Relaxed structures from a DFT study of these cases:
- an O vacancy near the interface of amorphous Al2O3 on amorphous InGa3Zn2O8
- an O vacancy with added N near the interface of amorphous Al2O3 on amorphous InGa3Zn2O8

They can include metastable forms and reference structures, such as a clean host or a free molecule. Learned potentials proposed many of the starting structures, and made any amorphous part.

A periodic cell (Al52Ga30In10NO157Zn20, charge +3), relaxed in r2SCAN:
270
Lattice="11 0 0 0 11 0 0 0 25.3497" pbc="T T T"
Ga 8.477 3.849 0.16
O 10.77 9.174 0.184
O 7.665 9.282 0.192
In 2.579 3.919 0.485
Zn 7.267 0.247 0.717
Zn 3.541 0.642 0.673
Ga 5.672 5.229 1.023
O 9.142 5.433 1.035
O 6.203 7.038 0.957
Ga 3.217 7.257 1.055
O 5.78 3.241 1.214
O 3.807 5.474 1.175
O 0.137 0.77 1.434
O 9.059 2.812 1.562
In 0.079 6.128 1.56
O 1.506 7.61 1.582
Zn 1.219 9.575 1.635
O 3.074 10.016 1.557
O 2.914 2.238 1.678
Zn 10.984 2.763 1.748
Ga 8.391 8.813 1.784
O 5.97 0.369 2.204
O 0.967 4.32 2.298
O 8.601 10.618 2.268
O 9.629 7.607 2.428
Ga 5.944 2.133 2.626
O 4.007 7.84 2.649
Zn 8.222 6.015 2.737
O 6.15 5.516 2.919
Ga 10.139 0.299 3.019
Ga 5.696 7.356 3.23
O 7.225 8.365 3.187
Zn 8.795 3.45 3.338
Ga 3.643 9.802 3.294
O 0.189 9.753 3.436
Ga 2.816 1.995 3.488
O 0.734 6.548 3.83
In 6.952 10.392 3.84
O 7.305 2.285 3.864
O 4.605 2.57 3.896
O 2.656 0.279 3.967
Zn 4.824 4.637 4.003
Ga 10.587 8.01 4.004
O 10.036 1.837 4.134
Ga 1.294 4.703 4.137
Zn 2.676 7.093 4.1
O 8.751 5.062 4.324
O 5.105 9.829 4.399
O 3.087 5.244 4.575
O 1.758 2.89 4.652
O 2.745 8.828 4.89
Zn 1.41 10.303 5.006
O 8.688 10.695 4.987
O 5.12 7.267 5.058
Ga 8.33 1.504 5.252
Ga 5.424 2.407 5.61
O 5.92 4.19 5.653
O 10.027 7.979 5.7
Zn 10.745 2.826 5.881
O 0.543 4.643 5.882
Ga 4.386 8.838 5.912
O 6.564 1.003 5.961
In 7.803 4.932 6.268
Zn 4.788 5.962 6.375
O 8.79 2.794 6.491
Zn 10.761 6.287 6.632
In 2.413 3.83 6.654
O 0.515 10.275 6.651
O 4.003 2.399 6.773
In 9.13 9.584 6.752
O 4.419 10.427 6.967
O 7.086 9.182 7.178
O 1.36 7.032 7.448
Ga 6.202 10.763 7.374
O 0.949 2.391 7.477
O 9.21 5.678 7.493
O 6.312 6.05 7.582
O 3.682 5.103 7.705
O 4.169 8.036 7.737
Ga 0.841 8.716 7.735
Zn 1.521 0.516 7.774
O 8.918 0.261 8.119
Ga 4.445 1.926 8.496
In 8.064 2.187 8.519
O 10.127 8.812 8.481
O 6.138 1.173 8.624
Zn 2.897 6.705 8.693
In 6.193 7.838 8.724
Ga 3.817 9.787 8.683
O 1.974 9.601 8.839
O 3.163 0.746 8.948
O 7.136 4.008 8.932
Ga 5.454 4.851 8.88
Ga 0.374 2.729 9.252
Zn 8.79 5.126 9.275
O 9.648 3.227 9.539
O 5.5 9.732 9.538
O 4.532 3.329 9.662
O 0.249 0.899 9.8
O 1.645 3.976 9.767
Ga 9.609 10.941 9.832
O 4.876 6.322 9.916
Ga 9.501 7.911 9.938
O 7.777 7.316 9.958
Zn 1.911 0.098 10.404
O 10.057 6.234 10.395
Zn 6.309 0.23 10.54
O 8.198 1.011 10.575
O 2.113 6.977 10.569
Ga 3.104 3.39 10.813
O 9.8 9.478 11.004
In 0.788 5.441 11.136
O 3.029 9.828 11.265
O 2.48 1.815 11.544
In 9.151 2.593 11.672
Zn 7.874 6.32 11.731
Ga 4.482 6.392 11.725
Ga 2.213 8.327 11.857
O 5.35 1.041 12.019
O 0.014 3.555 11.952
O 3.54 4.728 12.019
O 8.224 4.465 12.14
O 6.11 6.916 12.406
Zn 3.71 0.192 12.488
Ga 1.111 1.606 12.821
O 10.327 1.13 12.853
O 3.523 7.504 12.92
Ga 9.88 9.113 12.855
O 8.54 7.831 12.977
O 0.675 8.367 12.985
O 0.664 5.678 13.264
Ga 6.202 1.884 13.377
O 2.018 0.104 13.481
Ga 6.78 8.259 13.529
O 8.047 2.148 13.629
O 5.988 3.692 13.666
Al 0.068 4.097 13.657
Zn 4.114 4.178 13.744
Al 7.829 4.107 13.829
O 6.603 10.053 13.762
O 1.295 2.909 14.083
Al 0.757 7.09 14.26
O 9.737 10.049 14.432
Ga 9.482 0.97 14.593
O 9.578 4.086 14.601
Al 3.785 7.531 14.728
O 7.519 5.622 14.794
O 4.244 5.746 15.003
O 5.545 1.38 15.09
O 5.791 7.649 15.087
O 3.422 9.312 15.082
Al 2.067 10.51 15.114
O 2.151 6.839 15.261
O 10.393 7.309 15.32
Al 6.521 10.872 15.292
O 3.328 3.477 15.499
Al 5.907 5.826 15.623
Al 8.833 6.512 15.683
Al 1.502 2.567 15.841
O 8.111 0.406 15.906
O 10.586 1.954 15.932
Al 2.629 5.188 15.897
Al 9.999 9.018 15.93
O 2.332 1.002 16.025
O 0.738 9.694 16.004
Al 4.85 2.736 16.118
O 8.314 8.224 16.063
O 0.917 4.336 16.176
Al 9.885 3.623 16.398
O 5.87 4.163 16.478
O 5.81 9.85 16.522
Al 6.641 8.241 16.716
Al 4.144 9.381 16.714
O 8.18 2.926 16.945
O 9.061 5.239 16.941
O 4.203 7.703 17.133
O 6.754 6.402 17.191
Al 7.396 4.475 17.345
Al 8.094 1.265 17.453
O 4.416 1.984 17.619
O 3.005 10.243 17.629
O 2.748 5.368 17.66
Al 1.246 9.665 17.717
O 1.662 2.588 17.83
Al 2.795 1.07 17.873
Al 1.242 4.41 18.15
O 10.28 9.128 18.062
Al 2.981 7.041 18.191
O 1.507 8.007 18.207
O 6.659 0.693 18.33
O 10.387 3.503 18.262
O 7.003 8.593 18.44
O 9.475 0.85 18.488
Al 0.041 1.845 18.531
O 0.179 5.768 18.541
O 1.017 0.241 18.552
Al 7.361 6.891 18.91
Al 10.87 7.464 18.914
Al 9.556 5.1 18.985
O 7.621 4.804 19.097
Al 5.239 1.621 19.155
O 9.1 6.911 19.182
Al 6.53 10.124 19.294
Al 9.575 10.264 19.302
O 3.516 1.005 19.648
O 4.928 9.388 19.715
O 3.392 6.96 19.919
O 6.009 6.475 20.035
O 6.018 2.969 20.134
O 1.873 4.45 20.167
O 8.074 10.13 20.223
O 0.596 1.917 20.265
Al 1.164 0.165 20.401
Al 6.252 4.749 20.474
O 2.337 9.785 20.533
O 5.798 0.509 20.616
O 0.5 7.351 20.601
Al 5.091 7.894 20.693
O 10.642 10.258 20.678
Al 3.994 10.584 20.658
O 9.834 4.787 20.811
Al 3.057 5.558 20.912
Al 1.451 3.065 21.219
Al 2.017 8.169 21.3
Al 6.597 1.854 21.459
O 4.492 4.709 21.492
Al 0.287 5.737 21.478
O 6.441 8.482 21.733
Al 7.729 9.571 21.86
O 8.318 2.2 21.973
Al 8.867 3.933 22.035
O 7.298 4.827 21.982
O 3.792 8.185 21.951
O 1.169 0.352 22.215
O 2.823 2.444 22.208
O 2.033 6.3 22.213
O 0.631 4.046 22.403
Al 10.856 10.118 22.48
O 4.05 10.942 22.504
O 9.271 9.135 22.634
Al 4.231 3.404 22.675
O 5.727 2.481 22.858
O 0.997 8.708 22.883
O 7.174 10.987 22.925
Al 2.604 0.828 23.012
O 10.614 6.337 23.081
Al 8.479 1.171 23.48
Al 6.872 5.693 23.463
Al 9.498 7.629 23.497
Al 4.306 7.889 23.555
Al 5.45 10.76 23.601
O 10.113 0.511 23.832
O 9.343 3.984 23.798
O 5.466 6.626 23.778
Al 1.337 7.054 23.839
Al 0.087 4.329 24.018
O 7.944 7.028 23.968
O 5.336 9.139 24.286
O 4.119 3.531 24.425
O 2.929 7.572 24.59
O 2.063 0.676 24.655
Al 5.798 2.641 24.771
O 6.793 4.489 24.803
N 10.854 8.18 24.799
O 5.183 0.893 24.935
O 7.622 1.881 24.861
O 1.122 5.482 24.949
Al 6.611 7.973 24.874
Al 0.392 1.112 25.016
O 0.556 2.919 25.069

A periodic cell (Al52Ga30In10NO157Zn20, charge +3, net moment 2 μB), relaxed in r2SCAN:
270
Lattice="11 0 0 0 11 0 0 0 25.3497" pbc="T T T"
Ga 8.469 3.84 0.034
O 7.665 9.201 0.229
O 10.917 9.249 0.232
In 2.523 3.847 0.341
Zn 7.34 0.181 0.66
Zn 3.523 0.648 0.668
Ga 5.631 5.113 0.934
O 6.179 6.975 0.953
O 5.718 3.187 1.134
O 3.778 5.387 1.126
Ga 3.22 7.155 1.057
In 0.007 6.073 1.348
O 10.953 1.033 1.522
O 3.068 10.008 1.576
O 2.906 2.259 1.658
O 8.751 3.569 1.814
Ga 8.454 8.679 1.774
Zn 1.291 9.397 1.8
O 1.582 7.41 1.91
O 6.11 0.427 2.201
Zn 10.534 2.893 2.224
O 8.67 10.499 2.249
O 9.712 7.478 2.316
O 0.684 4.458 2.514
Ga 5.99 2.187 2.599
O 4.101 7.828 2.595
O 6.053 5.331 2.843
Ga 5.808 7.218 2.898
Ga 10.159 0.244 3.064
O 7.262 8.334 3.207
Zn 7.911 4.482 3.296
Ga 3.737 9.816 3.285
Ga 2.784 1.995 3.448
O 0.189 9.675 3.462
O 4.588 2.554 3.845
In 7.032 10.404 3.792
O 2.658 0.27 3.947
O 7.265 2.639 3.856
Zn 4.663 4.607 3.934
Zn 2.496 7.174 3.914
Ga 10.414 7.944 3.976
O 10.14 1.88 4.062
Ga 1.254 4.782 4.252
O 5.179 9.918 4.402
O 0.613 6.671 4.467
O 3.056 5.403 4.552
O 1.846 2.946 4.671
O 8.322 5.609 4.735
O 2.885 8.807 4.84
O 8.736 10.899 4.911
Ga 8.368 1.743 5.03
Zn 1.486 10.219 4.987
O 5.53 7.326 5.054
Zn 7.58 7.369 5.101
O 9.352 8.149 5.436
Ga 5.394 2.46 5.559
O 5.805 4.244 5.671
O 6.6 1.103 5.848
Zn 10.829 2.702 5.837
Ga 4.502 8.82 5.864
O 0.559 4.519 6.006
Zn 4.799 5.969 6.263
O 8.854 2.801 6.47
In 7.742 4.807 6.582
Zn 10.797 6.216 6.579
O 0.496 10.158 6.581
In 2.434 3.758 6.723
In 9.21 9.79 6.728
O 4.021 2.351 6.792
O 4.444 10.427 6.924
O 7.129 9.254 7.087
Ga 6.219 10.836 7.181
O 0.979 2.266 7.499
O 1.347 6.998 7.469
O 9.252 5.814 7.566
O 6.274 6.135 7.577
O 3.708 5.116 7.667
O 4.19 8.052 7.696
Zn 1.568 0.432 7.757
Ga 0.849 8.67 7.779
O 9.075 0.305 8.173
O 10.119 8.779 8.424
Ga 4.527 1.91 8.503
In 8.113 2.148 8.486
O 6.206 1.118 8.571
O 7.151 4.008 8.657
Zn 2.936 6.708 8.672
In 6.213 7.877 8.743
Ga 3.871 9.803 8.651
Ga 5.417 4.882 8.814
O 1.997 9.668 8.755
O 3.259 0.727 8.981
Ga 0.404 2.688 9.265
Zn 8.951 5.107 9.302
O 9.668 3.219 9.525
O 5.494 9.685 9.593
O 4.596 3.335 9.651
O 1.683 3.948 9.738
O 0.285 0.91 9.911
O 4.871 6.324 9.906
Ga 9.514 7.899 9.896
Ga 9.655 10.957 9.918
O 7.79 7.328 9.963
Zn 1.983 0.13 10.418
Zn 6.335 0.188 10.527
O 10.082 6.257 10.476
O 2.115 6.993 10.541
O 8.209 1.012 10.581
Ga 3.149 3.376 10.8
O 9.836 9.449 10.999
In 0.841 5.433 11.142
O 3.039 9.805 11.253
O 2.529 1.816 11.558
In 9.181 2.578 11.691
Zn 7.915 6.321 11.729
Ga 4.511 6.385 11.724
O 0.035 3.561 11.936
Ga 2.23 8.31 11.865
O 5.376 1.01 12.001
O 3.553 4.724 12.004
O 8.221 4.443 12.106
O 6.138 6.902 12.395
Zn 3.753 0.14 12.5
O 10.356 1.114 12.845
Ga 1.147 1.575 12.822
O 3.542 7.486 12.922
Ga 9.908 9.076 12.856
O 8.558 7.812 12.984
O 0.698 8.343 12.994
O 0.709 5.658 13.269
Ga 6.221 1.858 13.364
O 2.051 0.076 13.48
Ga 6.798 8.241 13.533
O 8.066 2.128 13.619
O 6.003 3.669 13.636
Al 0.098 4.08 13.654
Zn 4.131 4.162 13.735
Al 7.839 4.095 13.809
O 6.619 10.037 13.755
O 1.319 2.887 14.071
Al 0.782 7.067 14.272
O 9.759 10.027 14.423
Ga 9.502 0.945 14.59
O 9.594 4.069 14.577
Al 3.808 7.513 14.743
O 7.535 5.605 14.779
O 4.266 5.724 14.995
O 5.566 1.358 15.075
O 5.813 7.629 15.082
O 3.442 9.297 15.079
Al 2.085 10.49 15.124
O 2.174 6.819 15.27
O 10.409 7.288 15.318
Al 6.542 10.85 15.291
O 3.35 3.455 15.487
Al 5.927 5.808 15.621
Al 8.846 6.491 15.681
Al 1.515 2.545 15.835
O 8.134 0.378 15.905
O 10.6 1.933 15.899
Al 2.652 5.162 15.897
Al 10.017 9 15.933
O 2.344 0.986 16.024
O 0.75 9.681 16.012
Al 4.867 2.708 16.11
O 8.333 8.205 16.063
O 0.941 4.31 16.158
Al 9.891 3.586 16.383
O 5.889 4.138 16.46
O 5.829 9.827 16.515
Al 6.662 8.224 16.724
Al 4.162 9.365 16.717
O 8.194 2.887 16.937
O 9.067 5.202 16.925
O 4.216 7.678 17.105
O 6.769 6.381 17.189
Al 7.407 4.435 17.339
Al 8.117 1.227 17.464
O 4.438 1.953 17.607
O 3.014 10.227 17.619
O 2.77 5.338 17.662
Al 1.258 9.651 17.732
O 1.675 2.569 17.835
Al 2.809 1.052 17.882
Al 1.252 4.386 18.138
O 10.307 9.112 18.078
O 10.403 3.477 18.243
Al 3.004 7.02 18.184
O 1.533 7.988 18.194
O 6.686 0.651 18.337
O 7.028 8.57 18.447
O 9.502 0.824 18.498
O 0.193 5.752 18.485
O 1.035 0.23 18.575
Al 0.061 1.83 18.57
Al 9.578 5.083 18.944
Al 7.38 6.867 18.916
Al 10.897 7.438 18.902
Al 5.255 1.581 19.147
O 7.627 4.767 19.084
O 9.121 6.88 19.158
Al 6.556 10.088 19.332
Al 9.606 10.244 19.334
O 3.536 0.981 19.64
O 4.94 9.343 19.707
O 3.43 6.93 19.903
O 6.023 2.908 20.137
O 6.053 6.455 20.067
O 1.832 4.442 20.198
O 0.6 1.903 20.306
O 8.109 10.105 20.253
Al 1.181 0.144 20.429
Al 6.261 4.696 20.456
O 2.36 9.767 20.509
O 5.79 0.437 20.599
O 0.541 7.301 20.575
Al 5.143 7.885 20.72
O 10.672 10.213 20.714
Al 4.009 10.555 20.655
O 9.869 4.751 20.752
Al 3.085 5.522 20.875
Al 1.399 3.074 21.298
Al 2.042 8.16 21.279
Al 6.622 1.737 21.458
O 4.52 4.667 21.451
Al 0.321 5.688 21.454
O 8.334 2.123 21.759
O 6.487 8.522 21.754
Al 8.866 3.84 21.885
O 3.823 8.176 21.95
Al 7.788 9.617 21.928
O 7.326 4.798 21.952
O 1.203 0.302 22.239
O 2.812 2.433 22.213
O 2.101 6.264 22.178
O 0.6 4.086 22.475
Al 10.928 10.054 22.529
O 4.053 10.941 22.517
Al 4.259 3.355 22.626
O 9.326 9.121 22.737
O 5.763 2.437 22.841
O 7.205 0.072 22.916
O 1.083 8.633 22.855
O 10.638 6.346 23.046
Al 2.604 0.827 23.051
Al 6.845 5.698 23.397
Al 8.664 1.484 23.47
O 9.303 3.465 23.606
Al 9.511 7.576 23.557
Al 4.295 7.928 23.575
Al 5.492 10.764 23.577
Al 1.435 6.996 23.713
O 5.445 6.636 23.784
O 10.163 0.609 23.904
O 7.916 7.019 23.935
Al 10.92 4.444 24.111
O 5.364 9.146 24.291
O 4.147 3.508 24.371
O 2.914 7.646 24.639
O 2.042 0.765 24.7
Al 5.791 2.581 24.742
O 6.793 4.507 24.748
O 5.194 0.854 24.941
O 7.667 1.907 24.934
O 1.281 5.56 24.877
Al 6.6 7.94 24.86
Al 0.38 1.268 25.129
O 0.569 3.048 25.119
N 10.619 8.15 25.1
O 9.74 5.24 25.302

A periodic cell (Al52Ga30In10NO157Zn20, charge +1), relaxed in r2SCAN:
270
Lattice="11 0 0 0 11 0 0 0 25.3497" pbc="T T T"
Ga 8.452 3.779 0.052
O 7.736 9.249 0.178
In 2.511 3.87 0.312
O 10.809 9.212 0.361
Zn 7.322 0.194 0.604
Zn 3.538 0.654 0.68
O 6.131 6.946 0.816
Ga 5.622 5.063 0.882
O 5.735 3.146 1.112
O 3.793 5.373 1.139
Ga 3.278 7.162 1.093
In 10.999 6.213 1.243
Ga 9.154 8.948 1.304
O 10.997 1.115 1.523
O 2.912 2.279 1.639
Zn 1.299 9.35 1.634
O 3.076 10.041 1.622
O 8.651 3.447 1.844
O 1.682 7.398 2.011
O 6.158 0.439 2.168
Zn 10.514 2.97 2.188
O 8.769 10.566 2.182
O 9.69 7.52 2.341
O 0.602 4.552 2.491
Ga 6.005 2.186 2.609
O 4.216 7.865 2.585
Ga 5.941 7.254 2.676
O 6.091 5.349 2.78
Ga 10.232 0.308 3.047
O 7.328 8.246 3.23
Zn 7.913 4.473 3.303
Ga 3.777 9.853 3.313
Ga 2.794 2.031 3.435
O 0.199 9.715 3.462
In 7.112 10.25 3.619
O 4.588 2.619 3.827
O 7.192 2.656 3.946
Zn 4.676 4.719 3.91
Zn 2.495 7.216 3.917
O 2.704 0.321 3.996
Ga 10.38 7.996 3.97
O 10.109 1.889 4.082
Ga 1.208 4.849 4.213
O 5.24 10.021 4.417
O 3.028 5.426 4.545
O 0.589 6.739 4.526
O 1.815 2.992 4.623
O 8.347 5.585 4.744
O 2.93 8.84 4.838
Zn 1.49 10.219 4.947
O 8.642 10.885 4.921
Zn 7.561 7.351 5.008
Ga 8.341 1.725 5.058
O 5.53 7.384 5.205
Ga 5.433 2.543 5.527
O 9.349 8.136 5.476
O 5.782 4.342 5.661
Zn 10.816 2.747 5.814
Ga 4.552 8.867 5.86
O 6.642 1.26 6.043
O 0.548 4.559 5.988
Zn 4.787 6.028 6.331
O 8.871 2.837 6.465
Zn 10.755 6.277 6.505
In 2.444 3.805 6.641
In 7.729 4.847 6.595
O 0.502 10.173 6.562
In 9.171 9.797 6.718
O 4.039 2.404 6.767
O 4.444 10.442 6.948
O 7.118 9.307 7.207
Ga 6.21 10.883 7.201
O 0.992 2.29 7.473
O 1.287 7.017 7.517
O 9.25 5.849 7.578
Zn 1.609 0.456 7.684
O 3.68 5.137 7.69
O 6.271 6.14 7.66
O 4.157 8.076 7.767
Ga 0.826 8.705 7.775
O 9.092 0.34 8.149
In 8.086 2.148 8.442
Ga 4.511 1.937 8.48
O 10.104 8.851 8.46
O 6.169 1.116 8.655
O 7.141 4 8.662
Zn 2.896 6.729 8.681
Ga 3.856 9.806 8.671
Ga 5.401 4.893 8.846
In 6.186 7.909 8.776
O 1.975 9.702 8.758
O 3.231 0.763 8.961
Ga 0.396 2.682 9.226
Zn 8.966 5.081 9.28
O 9.659 3.209 9.515
O 4.575 3.344 9.66
O 5.434 9.681 9.678
O 1.653 3.944 9.766
O 0.258 0.933 9.938
Ga 9.497 7.907 9.892
Ga 9.652 10.942 9.889
O 4.854 6.319 9.95
O 7.764 7.396 10.014
Zn 1.95 0.125 10.383
Zn 6.321 0.198 10.536
O 10.039 6.256 10.49
O 8.211 0.988 10.585
O 2.075 6.988 10.562
Ga 3.128 3.373 10.804
O 9.844 9.451 11.014
In 0.802 5.424 11.145
O 2.989 9.811 11.265
O 2.525 1.805 11.567
In 9.177 2.557 11.675
Zn 7.921 6.312 11.722
Ga 4.51 6.37 11.756
Ga 2.216 8.302 11.878
O 5.364 1.005 12.03
O 0.014 3.553 11.955
O 3.543 4.708 12.026
O 8.215 4.426 12.11
O 6.142 6.866 12.432
Zn 3.727 0.148 12.485
Ga 1.137 1.561 12.822
O 10.348 1.104 12.861
O 3.54 7.487 12.934
Ga 9.902 9.075 12.861
O 8.564 7.797 13.004
O 0.69 8.335 13.017
O 0.689 5.65 13.278
Ga 6.219 1.845 13.384
O 2.041 0.07 13.499
Ga 6.803 8.221 13.545
O 8.062 2.115 13.627
O 6.001 3.657 13.655
Al 0.096 4.066 13.67
Zn 4.125 4.138 13.747
Al 7.842 4.08 13.813
O 6.625 10.017 13.772
O 1.323 2.872 14.073
Al 0.77 7.056 14.283
O 9.758 10.016 14.437
Ga 9.499 0.936 14.599
O 9.59 4.049 14.587
O 7.536 5.59 14.786
Al 3.804 7.501 14.76
O 4.261 5.709 15.001
O 5.567 1.342 15.096
O 5.812 7.611 15.093
O 3.439 9.285 15.093
Al 2.083 10.479 15.139
O 2.168 6.804 15.27
O 10.405 7.275 15.34
Al 6.542 10.832 15.305
O 3.35 3.438 15.497
Al 5.926 5.788 15.624
Al 8.839 6.481 15.697
Al 1.515 2.534 15.842
O 8.133 0.364 15.914
O 10.603 1.92 15.905
Al 2.639 5.148 15.901
Al 10.015 8.99 15.948
O 2.345 0.976 16.034
O 0.748 9.669 16.026
Al 4.864 2.692 16.127
O 0.937 4.297 16.149
O 8.328 8.196 16.074
Al 9.9 3.575 16.393
O 5.888 4.12 16.467
O 5.824 9.806 16.523
Al 6.657 8.202 16.737
Al 4.158 9.348 16.733
O 8.194 2.869 16.939
O 9.068 5.185 16.927
O 4.208 7.658 17.1
O 6.771 6.359 17.188
Al 7.409 4.416 17.346
Al 8.108 1.212 17.475
O 4.433 1.938 17.622
O 3.006 10.215 17.622
O 2.775 5.326 17.657
O 1.675 2.56 17.835
Al 1.254 9.635 17.751
Al 2.801 1.039 17.897
O 10.309 9.104 18.09
O 10.402 3.463 18.244
Al 1.283 4.374 18.194
Al 3.01 7.001 18.2
O 1.536 7.967 18.192
O 6.679 0.625 18.334
O 9.501 0.815 18.497
O 0.201 5.738 18.479
O 7.014 8.541 18.456
O 1.027 0.22 18.579
Al 0.058 1.819 18.572
Al 9.586 5.069 18.944
Al 7.373 6.839 18.931
Al 10.896 7.422 18.907
O 7.627 4.742 19.087
O 9.117 6.862 19.135
Al 5.25 1.556 19.165
Al 6.536 10.056 19.35
Al 9.605 10.241 19.348
O 3.519 0.959 19.644
O 4.906 9.309 19.675
O 3.46 6.895 19.902
O 6.045 6.418 20.062
O 6.024 2.866 20.155
O 1.882 4.411 20.158
O 8.103 10.094 20.241
O 0.601 1.904 20.298
Al 1.165 0.138 20.446
Al 6.238 4.66 20.469
O 2.328 9.747 20.502
O 5.766 0.395 20.576
O 0.507 7.314 20.579
Al 3.982 10.513 20.646
O 9.879 4.745 20.735
Al 5.113 7.851 20.707
O 10.645 10.239 20.74
Al 3.056 5.537 20.922
Al 1.415 3.074 21.283
Al 1.998 8.163 21.348
O 4.5 4.65 21.445
Al 6.633 1.644 21.492
Al 0.29 5.727 21.513
O 8.345 2.1 21.72
O 6.487 8.508 21.683
Al 8.863 3.831 21.847
O 7.328 4.776 21.94
O 3.813 8.193 21.95
Al 7.792 9.586 21.92
O 1.195 0.327 22.239
O 2.82 2.425 22.21
O 2.05 6.326 22.193
O 0.623 4.094 22.443
O 4.041 10.925 22.502
Al 4.266 3.346 22.624
Al 10.896 10.089 22.583
O 7.142 0.065 22.831
O 5.763 2.419 22.831
O 1.071 8.695 22.844
O 9.307 9.123 22.767
Al 2.607 0.82 23.046
O 10.547 6.288 23.049
Al 8.758 1.573 23.445
Al 6.853 5.691 23.383
O 9.327 3.415 23.547
Al 5.477 10.722 23.549
Al 4.28 7.86 23.573
O 5.392 6.542 23.662
Al 9.547 7.599 23.669
O 10.186 0.597 23.887
O 7.902 7.023 23.919
Al 1.283 7.148 23.89
Al 10.939 4.425 24.094
O 5.389 9.095 24.251
O 4.16 3.482 24.372
O 2.071 0.708 24.699
Al 5.795 2.551 24.717
O 6.804 4.482 24.726
O 2.919 7.672 24.686
O 1.31 5.505 24.842
Al 6.673 7.983 24.847
O 5.218 0.813 24.924
O 7.69 1.899 24.884
O 0.613 2.999 25.039
Al 0.42 1.24 25.125
N 10.771 7.829 25.075
O 9.757 5.074 25.343
